Relaxed surfaces of Cu7Ge (Fm-3m)

Miller indices refer to the conventional cell with roughly a = 7.3 Å. A slab's termination, or an adsorbate's site, needn't be the most stable one. Unless it was free, the lattice is the bulk crystal's, which may come from another functional.

A (111) slab (21 Cu and 3 Ge atoms), relaxed in r2SCAN with the first 8 atoms held:
24
Lattice="5.1204 0 0 -2.5602 4.4344 0 0 0 24.592" pbc="T T F"
Cu 0 1.478 11.251
Ge 2.56 1.478 11.251
Cu -1.28 3.695 11.251
Cu 1.28 3.695 11.251
Cu 1.28 0.739 13.341
Cu 3.84 0.739 13.341
Cu 0 2.956 13.341
Cu 2.56 2.956 13.341
Ge 0 2.956 6.926
Cu 1.281 0.74 7.123
Cu 3.84 0.74 7.123
Cu 2.56 2.955 7.123
Cu 0 0 9.171
Cu -1.267 2.225 9.167
Cu 1.267 2.225 9.167
Cu 0 4.42 9.167
Ge 0 0 15.429
Cu 2.56 0.004 15.421
Cu 1.283 2.215 15.421
Cu 3.837 2.215 15.421
Cu 0 1.492 17.484
Cu 2.56 1.478 17.521
Cu -1.268 3.688 17.484
Cu 1.268 3.688 17.484

A (100) slab (21 Cu and 3 Ge atoms), relaxed in r2SCAN with the first 8 atoms held:
24
Lattice="5.1204 0 0 0 5.1204 0 0 0 23.1917" pbc="T T F"
Ge 0 0 10.691
Cu 2.56 0 10.691
Cu 0 2.56 10.691
Cu 2.56 2.56 10.691
Cu 1.28 1.28 12.501
Cu 3.84 1.28 12.501
Cu 1.28 3.84 12.501
Cu 3.84 3.84 12.501
Ge 2.56 2.56 6.969
Cu 2.56 0 7.134
Cu 0 2.56 7.134
Cu 0 0 7.171
Cu 1.294 1.294 8.88
Cu 3.827 1.294 8.88
Cu 1.294 3.827 8.88
Cu 3.827 3.827 8.88
Cu 0 0 14.297
Cu 2.56 0 14.297
Cu 0 2.56 14.297
Ge 2.56 2.56 14.338
Cu 1.256 1.256 16.037
Cu 3.864 1.256 16.037
Cu 1.256 3.864 16.037
Cu 3.864 3.864 16.037

A (331) slab (49 Cu and 7 Ge atoms), relaxed in r2SCAN with the first 24 atoms held:
56
Lattice="5.1204 0 0 2.5602 11.1596 0 0 0 24.9383" pbc="T T F"
Cu 2.56 4.111 10.393
Cu 5.12 4.111 10.393
Cu 3.84 9.691 10.393
Cu 6.4 9.691 10.393
Ge 2.56 0.587 11.223
Cu 5.12 0.587 11.223
Cu 3.84 6.167 11.223
Cu 6.4 6.167 11.223
Cu 1.28 2.643 12.054
Cu 3.84 2.643 12.054
Cu 2.56 8.223 12.054
Cu 5.12 8.223 12.054
Cu 2.56 4.699 12.884
Ge 5.12 4.699 12.884
Cu 3.84 10.279 12.884
Cu 6.4 10.279 12.884
Cu 2.56 1.175 13.715
Cu 5.12 1.175 13.715
Cu 3.84 6.755 13.715
Cu 6.4 6.755 13.715
Cu 1.28 3.23 14.546
Cu 3.84 3.23 14.546
Ge 2.56 8.81 14.546
Cu 5.12 8.81 14.546
Cu 2.559 7.111 7.223
Cu 5.12 7.12 7.189
Cu 1.281 1.52 7.268
Cu 3.838 1.52 7.267
Ge 5.119 3.61 7.759
Cu 2.56 3.56 7.931
Cu 3.856 9.129 7.91
Cu 6.383 9.13 7.908
Cu 3.851 5.554 8.686
Cu 6.388 5.553 8.685
Cu 2.559 11.117 8.679
Cu 5.12 11.125 8.672
Cu 1.269 2.066 9.618
Cu 3.852 2.065 9.617
Ge 2.562 7.635 9.603
Cu 5.121 7.626 9.591
Cu 5.121 5.308 15.32
Cu 3.851 10.878 15.324
Cu 6.389 10.878 15.324
Cu 2.561 5.314 15.353
Cu 5.12 1.807 16.228
Cu 3.858 7.363 16.242
Cu 6.385 7.363 16.24
Ge 2.56 1.866 16.399
Cu 1.269 3.886 17
Cu 3.853 3.886 17
Cu 2.56 9.368 17.012
Cu 5.121 9.371 17.036
Cu 1.259 0.199 17.692
Cu 3.86 0.2 17.692
Cu 2.561 5.902 17.767
Ge 5.122 5.869 17.83

A (110) slab (28 Cu and 4 Ge atoms), relaxed in r2SCAN:
32
Lattice="5.1204 0 0 0 7.2413 0 0 0 24.3808" pbc="T T F"
Cu 1.285 1.818 7.311
Cu 3.835 1.818 7.311
Ge 0 3.755 8.214
Cu 2.56 3.659 8.388
Cu 0 7.224 8.365
Cu 2.56 7.228 8.358
Cu 1.275 5.431 9.568
Cu 3.846 5.431 9.568
Cu 1.265 1.795 9.71
Cu 3.855 1.795 9.71
Cu 0 3.619 10.863
Cu 2.56 3.623 10.897
Cu 0 7.196 10.934
Ge 2.56 7.204 10.923
Cu 1.28 1.788 12.207
Cu 3.84 1.788 12.207
Cu 1.28 5.409 12.174
Cu 3.841 5.409 12.174
Cu 2.56 3.575 13.447
Cu 0 0.002 13.483
Ge 0 3.583 13.458
Cu 2.56 7.24 13.517
Cu 1.295 5.416 14.671
Cu 3.826 5.416 14.671
Cu 1.286 1.81 14.813
Cu 3.835 1.81 14.813
Cu 0 0.039 15.993
Cu 0 3.607 16.023
Cu 2.56 3.604 16.016
Ge 2.56 0.135 16.167
Cu 1.275 5.438 17.07
Cu 3.845 5.438 17.07
